Relaxed crystal structures

Na2LiMnAs2 (Ibam), relaxed in r2SCAN:
{"group": "Ibam", "cell": {"a": 5.973, "b": 13.826, "c": 6.019}, "sites": [["Na", "8j", 0.2367, 0.1764, 0], ["Li", "4a", 0, 0, 0.25], ["Mn", "4b", 0.5, 0, 0.25], ["As", "8j", 0.2313, 0.3947, 0]]}

LiHfMnH6 (F-43m), relaxed in r2SCAN:
{"group": "F-43m", "cell": {"a": 6.291}, "sites": [["Mn", "4a", 0, 0, 0], ["Hf", "4c", 0.25, 0.25, 0.25], ["Li", "4d", 0.75, 0.75, 0.75], ["H", "24f", 0.2542, 0, 0]]}

LiTaMnH6 (F-43m), relaxed in r2SCAN:
{"group": "F-43m", "cell": {"a": 6.159}, "sites": [["Mn", "4a", 0, 0, 0], ["Ta", "4c", 0.25, 0.25, 0.25], ["Li", "4d", 0.75, 0.75, 0.75], ["H", "24f", 0.2613, 0, 0]]}

Li6Ta4Mn5H30 (I-4), relaxed in r2SCAN:
{"group": "I-4", "cell": {"a": 9.754, "c": 6.195}, "sites": [["Li", "2a", 0, 0, 0], ["Li", "2b", 0, 0, 0.5], ["Li", "8g", 0.4074, 0.2125, 0.5078], ["Ta", "8g", 0.4001, 0.2011, 0.0074], ["Mn", "8g", 0.2142, 0.1079, 0.2727], ["Mn", "2c", 0, 0.5, 0.25], ["H", "8g", 0.1509, 0.4376, 0.2565], ["H", "4f", 0, 0.5, 0.5068], ["H", "8g", 0.3668, 0.0538, 0.258], ["H", "8g", 0.0576, 0.1605, 0.2683], ["H", "8g", 0.2657, 0.2621, 0.264], ["H", "8g", 0.153, 0.955, 0.2719], ["H", "8g", 0.2101, 0.1052, 0.5283], ["H", "8g", 0.2087, 0.1036, 1.0135]]}

Li6Nb4Mn5H30 (I-4), relaxed in r2SCAN:
{"group": "I-4", "cell": {"a": 9.774, "c": 6.205}, "sites": [["Li", "2a", 0, 0, 0], ["Li", "2b", 0, 0, 0.5], ["Li", "8g", 0.4073, 0.2129, 0.5074], ["Nb", "8g", 0.4004, 0.2011, 0.0069], ["Mn", "8g", 0.2139, 0.1077, 0.2728], ["Mn", "2c", 0, 0.5, 0.25], ["H", "8g", 0.153, 0.4432, 0.2567], ["H", "4f", 0, 0.5, 0.5068], ["H", "8g", 0.3672, 0.0554, 0.2583], ["H", "8g", 0.0571, 0.1576, 0.2659], ["H", "8g", 0.2631, 0.2628, 0.2649], ["H", "8g", 0.153, 0.9551, 0.2682], ["H", "8g", 0.2081, 0.1041, 0.5288], ["H", "8g", 0.207, 0.1027, 0.0146]]}

Li4W2Mn3H18 (Imm2), relaxed in r2SCAN:
{"group": "Imm2", "cell": {"a": 4.311, "b": 12.907, "c": 6.224}, "sites": [["Li", "2a", 0, 0, 0], ["Li", "2a", 0, 0, 0.5115], ["Li", "4d", 0, 0.3501, 0.4751], ["W", "4d", 0, 0.3319, -0.0292], ["Mn", "2b", 0, 0.5, 0.7875], ["Mn", "4d", 0, 0.1853, 0.7137], ["H", "8e", 0.2628, 0.5867, 0.7698], ["H", "2b", 0, 0.5, 0.0388], ["H", "2b", 0, 0.5, 0.5261], ["H", "8e", 0.2742, 0.2661, 0.7143], ["H", "8e", 0.2527, 0.0943, 0.7127], ["H", "4d", 0, 0.1714, 0.9664], ["H", "4d", 0, 0.1822, 0.4575]]}

LiMnAl2 (Fm-3m), relaxed in r2SCAN:
{"group": "Fm-3m", "cell": {"a": 6.118}, "sites": [["Mn", "4a", 0, 0, 0], ["Li", "4b", 0.5, 0.5, 0.5], ["Al", "8c", 0.25, 0.25, 0.25]]}

Li6Nb4Mn5H30 (Imm2), relaxed in r2SCAN:
{"group": "Imm2", "cell": {"a": 4.381, "b": 21.829, "c": 6.232}, "sites": [["Li", "2a", 0, 0, 0.0249], ["Li", "2a", 0, 0, 0.52], ["Li", "4d", 0, 0.2015, 0.4807], ["Li", "4d", 0, 0.41, 0.5017], ["Nb", "4d", 0, 0.1986, -0.0189], ["Nb", "4d", 0, 0.4016, -0.0017], ["Mn", "2b", 0, 0.5, 0.7977], ["Mn", "4d", 0, 0.1091, 0.7344], ["Mn", "4d", 0, 0.3005, 0.7363], ["H", "8e", 0.2591, 0.551, 0.7766], ["H", "2b", 0, 0.5, 0.0521], ["H", "2b", 0, 0.5, 0.539], ["H", "8e", 0.2707, 0.1571, 0.7365], ["H", "8e", 0.2521, 0.0552, 0.737], ["H", "4d", 0, 0.1035, 0.9906], ["H", "4d", 0, 0.1057, 0.4786], ["H", "8e", 0.2562, 0.3528, 0.7323], ["H", "8e", 0.2599, 0.2492, 0.7384], ["H", "4d", 0, 0.2993, -0.0089], ["H", "4d", 0, 0.2998, 0.4788]]}

Li6Nb4Mn5H30 (C2/m), relaxed in r2SCAN:
{"group": "I2/m", "cell": {"a": 21.963, "b": 4.363, "c": 6.302, "beta": 91.9}, "sites": [["Mn", "2a", 0, 0, 0], ["Mn", "4i", 0.6082, 0, 0.9565], ["Mn", "4i", 0.1951, 0, -0.0408], ["Nb", "4i", 0.0972, 0, 0.2243], ["Nb", "4i", 0.6952, 0, 0.2288], ["Li", "4i", 0.4968, 0, 0.7451], ["Li", "4i", 0.0906, 0, 0.7268], ["Li", "4i", 0.7053, 0, 0.7317], ["H", "8j", 0.0513, 0.2583, -0.0021], ["H", "4i", 0.0028, 0, 0.2541], ["H", "8j", 0.6577, 0.2645, 0.9648], ["H", "8j", 0.5547, 0.2543, 0.9553], ["H", "4i", 0.6027, 0, 0.211], ["H", "4i", 0.605, 0, 0.704], ["H", "8j", 0.2479, 0.2537, -0.0252], ["H", "8j", 0.1446, 0.2607, -0.0316], ["H", "4i", 0.1959, 0, 0.2143], ["H", "4i", 0.1872, 0, 0.7087]]}

Li6Nb4Mn5H30 (I4), relaxed in r2SCAN:
{"group": "I4", "cell": {"a": 9.8, "c": 6.315}, "sites": [["Mn", "2a", 0, 0, 0.02], ["Mn", "8c", 0.3919, 0.2119, 0.9444], ["Nb", "8c", 0.2102, 0.1038, 0.2212], ["Li", "8c", 0.194, 0.0884, 0.7164], ["Li", "4b", 0, 0.5, 0.2018], ["H", "8c", 0.1523, 0.9477, -0.0074], ["H", "2a", 0, 0, 0.269], ["H", "2a", 0, 0, 0.766], ["H", "8c", 0.5462, 0.1541, 0.941], ["H", "8c", 0.2358, 0.257, 0.9609], ["H", "8c", 0.4486, 0.3607, 0.976], ["H", "8c", 0.3381, 0.0565, 0.9659], ["H", "8c", 0.3932, 0.2023, 0.2014], ["H", "8c", 0.3941, 0.1952, 0.6956]]}
